Relaxed structures from a DFT study of As on Si's site at the intrinsic stacking fault on (111) in SiC (F-43m)

They can include metastable forms, forms that only their symmetry keeps from distorting, and reference structures, such as a clean host or a free molecule. Many lattices were held, and may come from another functional. Learned potentials proposed many of the starting structures, and made any amorphous part.

A periodic cell with the fault and a point defect at one site (1 As, 132 C and 131 Si atoms, charge +1), relaxed in r2SCAN:
264
Lattice="9.2362 -5.3325 0 0 10.6651 0 0 0 27.6685" pbc="T T T"
C 4.618 -2.667 1.877
C 7.697 -2.666 1.877
C 0.001 0 1.877
C 3.079 0 1.877
C 6.158 0 1.877
C 1.54 2.666 1.876
C 4.619 2.666 1.877
C 7.697 2.666 1.877
C -0.001 5.332 1.877
C 3.079 5.332 1.877
C 6.158 5.332 1.877
C 1.54 7.999 1.877
Si 6.157 -3.555 2.498
Si 1.54 -0.889 2.497
Si 4.618 -0.889 2.497
Si 7.697 -0.889 2.497
Si 0 1.778 2.497
Si 3.079 1.778 2.496
Si 6.158 1.778 2.497
Si 1.539 4.444 2.496
Si 4.618 4.444 2.497
Si 7.698 4.444 2.497
Si 0 7.11 2.498
Si 3.079 7.11 2.497
C 6.158 -3.556 4.39
C 1.54 -0.889 4.39
C 4.618 -0.89 4.39
C 7.696 -0.889 4.39
C 0 1.778 4.39
C 3.079 1.778 4.389
C 6.158 1.778 4.39
C 1.539 4.444 4.39
C 4.619 4.444 4.39
C 7.698 4.444 4.39
C 0 7.11 4.39
C 3.079 7.109 4.39
Si 7.697 -4.444 5.01
Si 6.158 -1.778 5.01
Si 9.235 -1.777 5.007
Si 1.539 0.888 5.004
Si 4.62 0.888 5.004
Si 7.698 0.889 5.01
Si 3.079 3.556 5.004
Si 6.159 3.556 5.007
Si 1.539 6.221 5.01
Si 4.618 6.222 5.01
Si 0 8.887 5.01
Si 3.079 8.886 5.007
C 7.697 -4.444 6.904
C 6.157 -1.778 6.904
C 9.233 -1.776 6.903
C 1.539 0.888 6.903
C 4.619 0.888 6.903
C 7.697 0.889 6.904
C 3.079 3.556 6.903
C 6.161 3.557 6.903
C 1.54 6.221 6.904
C 4.618 6.221 6.904
C 0 8.887 6.904
C 3.079 8.884 6.903
Si 4.62 -2.668 7.525
Si 7.695 -2.668 7.525
Si 3.079 -0.006 7.497
Si 6.161 -0.002 7.525
Si 1.535 2.669 7.497
Si 4.624 2.669 7.497
Si 7.699 2.665 7.525
Si 0 5.335 7.525
Si 3.079 5.336 7.525
Si 6.158 5.335 7.525
Si 9.233 5.33 7.525
Si 1.538 7.997 7.525
C 7.695 -2.665 9.416
C 3.079 -0.04 9.403
C 6.159 -0.001 9.418
C 9.234 0.001 9.416
C 1.505 2.686 9.404
C 4.653 2.686 9.404
C 7.699 2.668 9.416
C 3.079 5.334 9.418
C 6.16 5.334 9.416
C 1.54 7.996 9.416
C 4.618 7.996 9.416
C -0.001 10.664 9.417
Si 6.158 -3.555 10.048
Si 7.7 -0.89 10.049
As 3.079 1.777 10.047
Si 7.694 4.442 10.05
Si 0 7.11 10.048
Si 3.079 7.113 10.05
Si 9.209 -3.566 10.054
Si 4.641 -0.907 10.054
Si 6.185 1.766 10.054
Si 1.535 4.472 10.054
Si 4.623 4.473 10.054
Si 1.517 9.758 10.054
C 6.158 -3.555 11.931
C 4.619 -0.889 11.932
C 7.698 -0.89 11.932
C -0.001 1.777 11.932
C 6.159 1.777 11.932
C 1.539 4.444 11.932
C 4.619 4.444 11.932
C 7.696 4.443 11.932
C 0 7.11 11.931
C 3.079 7.111 11.932
C 1.539 9.775 11.932
C 3.079 1.777 11.974
Si 6.162 -1.781 12.573
Si 9.235 -1.777 12.573
Si 1.517 0.875 12.585
Si 4.641 0.875 12.586
Si 7.702 0.886 12.573
Si 3.079 3.581 12.585
Si 6.16 3.556 12.573
Si 9.233 3.552 12.573
Si 1.539 6.226 12.572
Si 4.619 6.226 12.573
Si 7.692 6.219 12.573
Si 3.079 8.885 12.573
C 7.697 -4.444 14.456
C 3.079 -1.778 14.456
C 6.158 -1.778 14.456
C 1.539 0.888 14.46
C 4.618 0.888 14.46
C 7.697 0.889 14.456
C 0 3.555 14.456
C 3.079 3.555 14.459
C 6.157 3.555 14.456
C 1.539 6.221 14.456
C 4.618 6.221 14.456
C 0 8.887 14.456
Si 6.157 -3.555 15.095
Si 9.233 -3.554 15.097
Si 4.618 -0.893 15.096
Si 7.697 -0.889 15.095
Si 3.078 1.777 15.097
Si 6.16 1.779 15.096
Si 1.537 4.445 15.096
Si 4.621 4.445 15.096
Si 7.697 4.444 15.095
Si 0 7.11 15.095
Si 3.079 7.109 15.095
Si 1.539 9.772 15.097
C 6.158 -3.556 16.979
C 1.539 -0.889 16.98
C 4.618 -0.889 16.98
C 7.697 -0.889 16.979
C 0 1.777 16.98
C 3.079 1.777 16.979
C 6.157 1.777 16.98
C 1.54 4.443 16.98
C 4.618 4.443 16.98
C 7.697 4.443 16.979
C 0 7.11 16.979
C 3.079 7.109 16.979
Si 3.079 -1.778 17.611
Si 6.158 -1.778 17.611
Si 1.539 0.888 17.611
Si 4.619 0.888 17.612
Si 7.697 0.888 17.611
Si 0 3.555 17.611
Si 3.079 3.555 17.611
Si 6.158 3.554 17.612
Si 1.54 6.221 17.611
Si 4.618 6.221 17.611
Si 7.697 6.22 17.611
Si 0 8.887 17.611
C 7.697 -4.444 19.492
C 3.079 -1.778 19.491
C 6.157 -1.778 19.491
C 1.54 0.888 19.491
C 4.618 0.888 19.492
C 7.697 0.888 19.491
C 0 3.554 19.491
C 3.079 3.554 19.491
C 6.158 3.554 19.492
C 1.539 6.221 19.491
C 4.618 6.221 19.491
C 0 8.887 19.491
Si 4.618 -2.667 20.122
Si 7.697 -2.667 20.122
Si 0 -0.001 20.122
Si 3.079 -0.001 20.122
Si 6.158 -0.001 20.122
Si 1.539 2.666 20.122
Si 4.618 2.666 20.122
Si 7.697 2.666 20.122
Si 0 5.332 20.122
Si 3.079 5.332 20.122
Si 6.157 5.332 20.122
Si 1.539 7.998 20.122
C 4.618 -2.667 22.005
C 7.697 -2.667 22.005
C 0 0 22.005
C 3.079 0 22.005
C 6.157 0 22.005
C 1.539 2.666 22.005
C 4.618 2.666 22.006
C 7.697 2.666 22.006
C 0 5.332 22.005
C 3.079 5.332 22.005
C 6.158 5.332 22.005
C 1.539 7.998 22.005
Si 6.157 -3.555 22.633
Si 1.539 -0.889 22.633
Si 4.618 -0.889 22.633
Si 7.697 -0.889 22.633
Si 0 1.777 22.633
Si 3.079 1.777 22.633
Si 6.158 1.777 22.633
Si 1.539 4.443 22.633
Si 4.618 4.444 22.633
Si 7.697 4.443 22.633
Si 0 7.11 22.633
Si 3.079 7.11 22.633
C 6.157 -3.555 24.518
C 1.539 -0.889 24.518
C 4.618 -0.889 24.518
C 7.697 -0.889 24.518
C 0 1.777 24.518
C 3.079 1.777 24.518
C 6.158 1.777 24.518
C 1.539 4.443 24.518
C 4.618 4.443 24.518
C 7.697 4.444 24.518
C 0 7.11 24.518
C 3.079 7.11 24.518
Si 7.697 -4.444 25.144
Si 3.079 -1.778 25.143
Si 6.157 -1.778 25.143
Si 1.539 0.889 25.144
Si 4.618 0.889 25.144
Si 7.697 0.888 25.143
Si 0 3.555 25.143
Si 3.079 3.555 25.143
Si 6.158 3.555 25.144
Si 1.539 6.221 25.143
Si 4.618 6.221 25.143
Si 0 8.887 25.144
C 7.697 -4.444 27.032
C 3.079 -1.778 27.032
C 6.157 -1.778 27.032
C 1.54 0.889 27.032
C 4.618 0.889 27.032
C 7.697 0.889 27.032
C 0 3.555 27.032
C 3.079 3.555 27.032
C 6.158 3.555 27.032
C 1.539 6.221 27.032
C 4.618 6.221 27.032
C 0 8.888 27.032
Si 4.618 -2.667 27.654
Si 7.697 -2.666 27.655
Si 0 0 27.655
Si 3.079 0 27.655
Si 6.158 0 27.655
Si 1.539 2.666 27.654
Si 4.618 2.666 27.655
Si 7.697 2.666 27.655
Si 0 5.332 27.655
Si 3.079 5.332 27.655
Si 6.158 5.333 27.655
Si 1.54 7.998 27.655

A periodic cell with the fault and a point defect at one site (1 As, 132 C and 131 Si atoms, charge +1), relaxed in r2SCAN:
264
Lattice="9.2362 -5.3325 0 0 10.6651 0 0 0 27.6685" pbc="T T T"
C 7.695 -2.665 1.876
C -0.001 -0.001 1.877
C 3.079 -0.04 1.863
C 6.159 -0.001 1.878
C 9.234 0.001 1.876
C 1.505 2.686 1.863
C 4.653 2.686 1.863
C 7.699 2.668 1.876
C 3.079 5.334 1.877
C 6.16 5.334 1.876
C 1.54 7.996 1.876
C 4.618 7.996 1.876
Si 6.158 -3.555 2.509
Si 9.209 -3.566 2.514
Si 4.641 -0.907 2.514
Si 7.7 -0.89 2.51
As 3.079 1.777 2.507
Si 6.185 1.767 2.514
Si 7.695 4.443 2.51
Si 1.535 4.473 2.514
Si 4.623 4.473 2.514
Si 0 7.11 2.509
Si 3.079 7.113 2.51
Si 1.517 9.758 2.514
C 6.158 -3.555 4.392
C 1.539 -0.889 4.393
C 4.619 -0.889 4.393
C 7.698 -0.889 4.393
C -0.001 1.777 4.393
C 3.079 1.777 4.435
C 6.159 1.777 4.393
C 1.54 4.445 4.393
C 4.619 4.445 4.393
C 7.696 4.443 4.393
C 0 7.11 4.392
C 3.079 7.111 4.393
Si 6.162 -1.78 5.029
Si 9.234 -1.776 5.029
Si 1.517 0.875 5.041
Si 4.642 0.875 5.041
Si 7.702 0.887 5.029
Si 3.079 3.582 5.041
Si 6.16 3.556 5.029
Si 9.232 3.552 5.029
Si 1.539 6.226 5.029
Si 4.619 6.226 5.029
Si 7.693 6.219 5.029
Si 3.079 8.885 5.029
C 7.697 -4.444 6.908
C 3.079 -1.777 6.907
C 6.158 -1.778 6.908
C 1.54 0.889 6.911
C 4.618 0.889 6.911
C 7.697 0.889 6.908
C 0 3.555 6.907
C 3.079 3.555 6.911
C 6.158 3.555 6.907
C 1.54 6.221 6.908
C 4.618 6.222 6.908
C 0 8.888 6.908
Si 4.619 -2.666 7.542
Si 7.697 -2.667 7.542
Si 3.079 -0.003 7.543
Si 6.161 -0.002 7.544
Si 1.537 2.668 7.543
Si 4.621 2.668 7.543
Si 7.697 2.666 7.542
Si 0 5.333 7.542
Si 3.079 5.336 7.544
Si 6.158 5.333 7.542
Si 9.233 5.331 7.544
Si 1.539 7.999 7.542
C 4.618 -2.666 9.421
C 7.697 -2.666 9.421
C 0 0 9.421
C 3.079 0 9.421
C 6.157 0 9.422
C 1.539 2.666 9.421
C 4.618 2.666 9.421
C 7.697 2.666 9.421
C 0 5.332 9.421
C 3.079 5.332 9.422
C 6.157 5.332 9.421
C 1.539 7.999 9.421
Si 6.157 -3.555 10.052
Si 1.539 -0.889 10.053
Si 4.618 -0.889 10.053
Si 7.697 -0.889 10.053
Si 0 1.777 10.053
Si 3.079 1.777 10.053
Si 6.158 1.777 10.053
Si 1.539 4.444 10.053
Si 4.618 4.444 10.053
Si 7.696 4.443 10.053
Si 0 7.11 10.052
Si 3.079 7.11 10.053
C 6.157 -3.555 11.933
C 1.539 -0.889 11.933
C 4.618 -0.889 11.933
C 7.697 -0.889 11.933
C 0 1.777 11.933
C 3.078 1.777 11.933
C 6.157 1.777 11.933
C 1.539 4.444 11.933
C 4.618 4.444 11.933
C 7.697 4.444 11.933
C 0 7.11 11.933
C 3.078 7.11 11.933
Si 7.696 -4.444 12.568
Si 3.078 -1.778 12.568
Si 6.157 -1.778 12.567
Si 1.539 0.889 12.567
Si 4.618 0.888 12.568
Si 7.697 0.889 12.567
Si 0 3.555 12.568
Si 3.078 3.555 12.567
Si 6.157 3.555 12.568
Si 1.539 6.221 12.568
Si 4.618 6.221 12.567
Si 0 8.887 12.567
C 7.696 -4.444 14.455
C 3.078 -1.778 14.455
C 6.157 -1.778 14.455
C 1.539 0.888 14.455
C 4.618 0.888 14.455
C 7.696 0.888 14.455
C 0 3.555 14.455
C 3.078 3.555 14.455
C 6.157 3.555 14.455
C 1.539 6.221 14.455
C 4.618 6.221 14.455
C 0 8.887 14.455
Si 6.157 -3.555 15.087
Si 1.539 -0.889 15.087
Si 4.618 -0.889 15.087
Si 7.696 -0.889 15.086
Si 0 1.777 15.087
Si 3.078 1.777 15.087
Si 6.157 1.777 15.087
Si 1.539 4.443 15.087
Si 4.618 4.443 15.086
Si 7.697 4.443 15.087
Si 0 7.11 15.087
Si 3.078 7.11 15.087
C 6.157 -3.556 16.977
C 1.539 -0.89 16.977
C 4.618 -0.89 16.977
C 7.697 -0.889 16.977
C 0 1.777 16.977
C 3.079 1.777 16.977
C 6.158 1.777 16.977
C 1.539 4.443 16.977
C 4.618 4.443 16.977
C 7.697 4.443 16.977
C 0 7.109 16.977
C 3.079 7.109 16.977
Si 7.697 -4.445 17.601
Si 3.079 -1.778 17.601
Si 6.158 -1.778 17.601
Si 1.539 0.888 17.601
Si 4.618 0.888 17.601
Si 7.697 0.888 17.601
Si 0 3.554 17.601
Si 3.079 3.554 17.601
Si 6.158 3.554 17.601
Si 1.539 6.22 17.601
Si 4.618 6.22 17.601
Si 0 8.887 17.601
C 7.698 -4.445 19.489
C 3.079 -1.779 19.489
C 6.158 -1.779 19.489
C 1.54 0.888 19.488
C 4.619 0.888 19.488
C 7.697 0.888 19.489
C 0.001 3.554 19.488
C 3.079 3.554 19.488
C 6.158 3.554 19.488
C 1.54 6.22 19.489
C 4.619 6.22 19.489
C 0.001 8.887 19.489
Si 4.619 -2.667 20.112
Si 7.697 -2.667 20.112
Si 0.001 -0.001 20.112
Si 3.079 -0.001 20.112
Si 6.158 -0.001 20.112
Si 1.54 2.665 20.112
Si 4.619 2.665 20.112
Si 7.698 2.665 20.112
Si 0.001 5.332 20.112
Si 3.079 5.332 20.112
Si 6.158 5.332 20.112
Si 1.54 7.998 20.112
C 4.618 -2.667 22.003
C 7.697 -2.667 22.003
C 0 -0.001 22.003
C 3.079 -0.001 22.003
C 6.158 0 22.003
C 1.54 2.666 22.003
C 4.619 2.666 22.003
C 7.697 2.666 22.003
C 0 5.332 22.003
C 3.079 5.332 22.003
C 6.158 5.332 22.003
C 1.54 7.998 22.003
Si 6.158 -3.555 22.624
Si 1.54 -0.89 22.623
Si 4.619 -0.89 22.623
Si 7.697 -0.889 22.623
Si 0 1.777 22.623
Si 3.079 1.777 22.622
Si 6.158 1.777 22.623
Si 1.539 4.444 22.623
Si 4.619 4.444 22.623
Si 7.697 4.443 22.623
Si 0 7.11 22.624
Si 3.079 7.109 22.624
C 6.158 -3.555 24.517
C 1.54 -0.89 24.516
C 4.618 -0.889 24.516
C 7.697 -0.889 24.516
C 0 1.777 24.516
C 3.079 1.777 24.515
C 6.158 1.778 24.516
C 1.539 4.444 24.516
C 4.619 4.444 24.516
C 7.698 4.444 24.516
C 0 7.11 24.516
C 3.079 7.109 24.516
Si 7.697 -4.444 25.137
Si 6.158 -1.778 25.137
Si 9.235 -1.777 25.133
Si 1.539 0.888 25.131
Si 4.62 0.888 25.131
Si 7.698 0.889 25.137
Si 3.079 3.556 25.131
Si 6.159 3.556 25.134
Si 1.539 6.221 25.137
Si 4.619 6.221 25.137
Si 0 8.887 25.137
Si 3.079 8.885 25.133
C 7.697 -4.444 27.031
C 6.158 -1.778 27.031
C 9.233 -1.776 27.03
C 1.539 0.888 27.03
C 4.619 0.888 27.03
C 7.697 0.889 27.031
C 3.079 3.556 27.03
C 6.161 3.557 27.031
C 1.54 6.221 27.031
C 4.619 6.221 27.031
C 0.001 8.888 27.031
C 3.079 8.884 27.03
Si 3.079 -0.006 27.625
Si 1.534 2.669 27.624
Si 4.624 2.669 27.625
Si 4.62 -2.668 27.653
Si 7.695 -2.667 27.653
Si 6.161 -0.002 27.653
Si 7.7 2.665 27.653
Si 0 5.335 27.653
Si 3.079 5.337 27.653
Si 6.158 5.335 27.653
Si 9.233 5.33 27.653
Si 1.538 7.997 27.653

A periodic cell with the fault and a point defect at one site (1 As, 132 C and 131 Si atoms, charge +1), relaxed in r2SCAN:
264
Lattice="9.2362 -5.3325 0 0 10.6651 0 0 0 27.6685" pbc="T T T"
Si 7.693 -2.637 0.001
Si 3.107 -0.011 0.001
Si 7.674 2.647 0.001
Si 1.544 2.695 0.001
Si 6.131 5.321 0.001
Si 1.563 7.98 0
C 4.62 -2.667 1.879
C 7.697 -2.665 1.88
C 0.001 0 1.921
C 3.08 0 1.88
C 6.158 0 1.879
C 1.54 2.667 1.88
C 4.618 2.665 1.879
C 7.697 2.665 1.88
C 0 5.333 1.879
C 3.079 5.333 1.879
C 6.157 5.332 1.88
C 1.54 7.998 1.88
Si 6.156 -3.554 2.516
Si 1.563 -0.902 2.528
Si 4.623 -0.892 2.516
Si 7.697 -0.884 2.515
Si 0 1.804 2.528
Si 3.081 1.779 2.516
Si 6.154 1.775 2.516
Si 1.54 4.449 2.516
Si 4.614 4.441 2.515
Si 7.674 4.43 2.527
Si 0.001 7.107 2.516
Si 3.083 7.107 2.516
C 6.158 -3.555 4.394
C 1.539 -0.888 4.398
C 4.619 -0.889 4.394
C 7.697 -0.889 4.394
C 0 1.777 4.398
C 3.079 1.777 4.394
C 6.158 1.778 4.395
C 1.54 4.444 4.394
C 4.618 4.444 4.394
C 7.698 4.444 4.397
C 0 7.11 4.394
C 3.079 7.11 4.394
Si 7.695 -4.442 5.03
Si 3.082 -1.779 5.03
Si 6.158 -1.778 5.028
Si 1.542 0.89 5.03
Si 4.619 0.888 5.028
Si 7.697 0.889 5.028
Si 0 3.559 5.03
Si 3.079 3.555 5.028
Si 6.155 3.553 5.03
Si 1.54 6.221 5.028
Si 4.618 6.221 5.028
Si 0 8.885 5.03
C 7.697 -4.444 6.908
C 3.079 -1.777 6.908
C 6.158 -1.777 6.907
C 1.54 0.889 6.908
C 4.619 0.889 6.908
C 7.697 0.889 6.908
C 0 3.555 6.908
C 3.079 3.555 6.907
C 6.158 3.555 6.908
C 1.54 6.221 6.908
C 4.618 6.222 6.907
C 0 8.888 6.908
Si 4.619 -2.666 7.539
Si 7.697 -2.666 7.54
Si 0 0 7.54
Si 3.08 0 7.54
Si 6.158 0 7.539
Si 1.54 2.667 7.54
Si 4.618 2.666 7.54
Si 7.697 2.666 7.54
Si 0 5.333 7.54
Si 3.079 5.333 7.539
Si 6.157 5.333 7.54
Si 1.54 7.999 7.54
C 4.618 -2.666 9.42
C 7.697 -2.666 9.421
C 0 0 9.42
C 3.079 0.001 9.421
C 6.158 0 9.42
C 1.54 2.666 9.42
C 4.619 2.667 9.421
C 7.697 2.667 9.421
C 0 5.333 9.421
C 3.079 5.333 9.42
C 6.158 5.333 9.421
C 1.539 7.999 9.421
Si 6.157 -3.554 10.05
Si 1.54 -0.888 10.05
Si 4.619 -0.888 10.05
Si 7.697 -0.888 10.05
Si 0 1.778 10.05
Si 6.158 1.778 10.05
Si 1.54 4.444 10.05
Si 4.618 4.445 10.05
Si 7.697 4.444 10.05
Si 3.079 7.11 10.05
Si 3.079 1.778 10.05
Si 0 7.11 10.05
C 6.158 -3.554 11.933
C 1.539 -0.888 11.933
C 4.618 -0.888 11.933
C 7.697 -0.888 11.933
C 0 1.778 11.933
C 3.079 1.778 11.933
C 6.158 1.778 11.933
C 1.54 4.444 11.932
C 4.618 4.445 11.933
C 7.697 4.444 11.933
C 0 7.11 11.933
C 3.079 7.111 11.932
Si 7.697 -4.443 12.565
Si 3.079 -1.777 12.565
Si 6.158 -1.777 12.565
Si 1.54 0.889 12.565
Si 4.619 0.889 12.565
Si 7.697 0.889 12.565
Si 0 3.555 12.565
Si 3.079 3.556 12.565
Si 6.158 3.556 12.565
Si 1.54 6.222 12.565
Si 4.618 6.222 12.565
Si 0 8.888 12.565
C 7.697 -4.443 14.455
C 3.079 -1.777 14.455
C 6.158 -1.777 14.455
C 1.54 0.889 14.455
C 4.619 0.889 14.455
C 7.697 0.889 14.455
C 0 3.555 14.455
C 3.079 3.556 14.455
C 6.158 3.556 14.455
C 1.539 6.222 14.455
C 4.618 6.222 14.455
C 0 8.888 14.455
Si 6.158 -3.555 15.083
Si 1.54 -0.888 15.083
Si 4.618 -0.888 15.083
Si 7.697 -0.888 15.083
Si 0 1.778 15.083
Si 3.079 1.778 15.083
Si 6.158 1.778 15.083
Si 1.54 4.444 15.083
Si 4.618 4.444 15.083
Si 7.697 4.444 15.083
Si 0 7.11 15.083
Si 3.079 7.111 15.083
C 6.158 -3.555 16.976
C 1.54 -0.888 16.976
C 4.619 -0.888 16.976
C 7.698 -0.889 16.976
C 0.001 1.778 16.976
C 3.08 1.778 16.976
C 6.159 1.778 16.976
C 1.54 4.444 16.976
C 4.619 4.444 16.976
C 7.698 4.444 16.976
C 0.001 7.11 16.976
C 3.08 7.11 16.976
Si 7.698 -4.443 17.597
Si 3.08 -1.777 17.597
Si 6.158 -1.777 17.598
Si 1.54 0.889 17.597
Si 4.619 0.889 17.598
Si 7.698 0.889 17.598
Si 0.001 3.555 17.598
Si 3.08 3.556 17.598
Si 6.158 3.555 17.598
Si 1.54 6.222 17.598
Si 4.619 6.222 17.598
Si 0.001 8.888 17.598
C 7.698 -4.444 19.487
C 3.08 -1.777 19.487
C 6.158 -1.777 19.488
C 1.541 0.889 19.487
C 4.62 0.889 19.487
C 7.698 0.889 19.488
C 0.001 3.555 19.487
C 3.08 3.556 19.488
C 6.159 3.555 19.487
C 1.541 6.221 19.487
C 4.619 6.222 19.488
C 0.001 8.887 19.487
Si 4.619 -2.666 20.109
Si 7.698 -2.666 20.108
Si 0.001 0 20.108
Si 3.08 0 20.108
Si 6.158 0 20.11
Si 1.541 2.667 20.109
Si 4.619 2.667 20.109
Si 7.698 2.666 20.109
Si 0.001 5.333 20.109
Si 3.08 5.333 20.11
Si 6.158 5.333 20.109
Si 1.541 7.999 20.108
C 4.618 -2.666 22.003
C 7.697 -2.666 22.002
C 0.001 -0.001 22.002
C 3.08 0 22.002
C 6.158 0 22.003
C 1.54 2.667 22.002
C 4.62 2.667 22.002
C 7.697 2.665 22.002
C 0.001 5.331 22.002
C 3.08 5.333 22.003
C 6.158 5.333 22.002
C 1.54 7.998 22.002
Si 6.157 -3.554 22.619
Si 1.541 -0.89 22.617
Si 4.619 -0.889 22.623
Si 7.697 -0.889 22.622
Si 0.001 1.778 22.617
Si 3.081 1.778 22.619
Si 6.158 1.777 22.623
Si 1.54 4.444 22.622
Si 4.618 4.444 22.623
Si 7.697 4.443 22.617
Si 0.001 7.108 22.619
Si 3.08 7.109 22.623
C 6.155 -3.554 24.516
C 1.541 -0.889 24.515
C 4.619 -0.889 24.516
C 7.697 -0.889 24.516
C 0.001 1.778 24.515
C 3.083 1.779 24.515
C 6.158 1.777 24.516
C 1.54 4.443 24.516
C 4.619 4.444 24.516
C 7.697 4.443 24.515
C 0.001 7.106 24.515
C 3.079 7.11 24.516
Si 7.692 -4.441 25.11
Si 3.083 -1.78 25.138
Si 6.158 -1.775 25.138
Si 1.545 0.892 25.11
Si 4.621 0.887 25.138
Si 7.695 0.887 25.138
Si 0.001 3.559 25.138
Si 3.08 3.557 25.138
Si 6.155 3.552 25.138
Si 1.542 6.22 25.138
Si 4.616 6.22 25.138
Si 0.001 8.881 25.11
C 7.662 -4.424 27.017
C 3.081 -1.778 27.032
C 6.156 -1.777 27.03
C 1.575 0.909 27.017
C 4.621 0.89 27.03
C 7.697 0.885 27.03
C 0.001 3.556 27.032
C 3.082 3.556 27.03
C 6.157 3.554 27.031
C 1.539 6.218 27.03
C 4.617 6.222 27.03
C 0.001 8.847 27.017
Si 4.621 -2.668 27.665
As 0 0 27.661
Si 6.157 -0.001 27.663
Si 4.616 2.665 27.664
Si 0 5.335 27.664
Si 3.079 5.333 27.663
